Relaxed surfaces of Ag4As8Bi7 (P21/m)

Miller indices refer to the conventional cell with roughly a = 4.3 Å, b = 4.2 Å, c = 53.4 Å, beta = 88.7°. A slab's termination, or an adsorbate's site, needn't be the most stable one. Unless it was free, the lattice is the bulk crystal's, which may come from another functional.

A (001) slab (8 Ag, 16 As and 14 Bi atoms), relaxed in r2SCAN+rVV10 with the first 30 atoms held:
38
Lattice="4.1517 0 0 0 4.3275 0 0 0 65.0397" pbc="T T F"
Ag 3.114 2.178 11.794
Ag 1.038 4.304 11.778
Ag 3.114 0.023 13.704
Ag 1.038 2.15 13.687
Ag 1.038 0.013 15.632
Ag 3.114 2.174 15.599
As 3.114 4.039 17.647
Bi 1.038 2.141 18.251
As 1.038 2.047 21.061
Bi 3.114 0.132 21.244
As 3.114 0.07 24.024
Bi 1.038 2.5 24.294
As 1.038 2.467 27.091
Bi 3.114 0.574 27.364
As 3.114 0.539 30.147
Bi 1.038 2.974 30.421
As 1.038 2.95 33.206
Bi 3.114 1.062 33.499
As 3.114 1.071 36.283
Bi 1.038 3.528 36.561
As 1.038 3.56 39.348
As 3.114 2.003 39.523
Bi 3.114 2.035 42.31
As 1.038 0.164 42.588
Bi 1.038 0.173 45.371
As 3.114 2.612 45.665
Bi 3.114 2.588 48.45
As 1.038 0.696 48.724
Bi 1.038 0.661 51.507
As 3.114 3.096 51.779
Bi 3.114 2.321 7.51
As 1.038 0.458 7.782
Ag 3.114 4.315 9.825
Ag 1.038 2.153 9.895
As 1.038 1.14 54.744
Bi 3.114 3.032 54.728
Bi 1.038 0.866 57.521
As 3.114 3.367 57.677
